Relaxed crystal structures

ZnAlPS (R3m), relaxed in HSE06+D3:
{"group": "R3m", "cell": {"a": 3.81, "c": 18.624}, "sites": [["Zn", "3a", 0, 0, 0], ["Al", "3a", 0, 0, 0.4983], ["P", "3a", 0, 0, 0.1249], ["S", "3a", 0, 0, 0.621]]}

BeGaPSe (R3m), relaxed in HSE06+D3:
{"group": "R3m", "cell": {"a": 3.732, "c": 18.163}, "sites": [["Be", "3a", 0, 0, 0], ["Ga", "3a", 0, 0, 0.4931], ["P", "3a", 0, 0, 0.1167], ["Se", "3a", 0, 0, 0.6278]]}

CuAlPI (R3m), relaxed in HSE06+D3:
{"group": "R3m", "cell": {"a": 3.937, "c": 20.293}, "sites": [["Cu", "3a", 0, 0, 0], ["Al", "3a", 0, 0, 0.4701], ["P", "3a", 0, 0, 0.1094], ["I", "3a", 0, 0, 0.6035]]}

SrCaPI (R3m), relaxed in HSE06+D3:
{"group": "R3m", "cell": {"a": 4.333, "c": 22.303}, "sites": [["Ca", "3a", 0, 0, 0.2707], ["Sr", "3a", 0, 0, 0.7339], ["P", "3a", 0, 0, -0.0027], ["I", "3a", 0, 0, 0.5052]]}

BeAlPTe (R3m), relaxed in HSE06+D3:
{"group": "R3m", "cell": {"a": 3.875, "c": 18.979}, "sites": [["Be", "3a", 0, 0, 0], ["Al", "3a", 0, 0, 0.4824], ["P", "3a", 0, 0, 0.1118], ["Te", "3a", 0, 0, 0.6212]]}
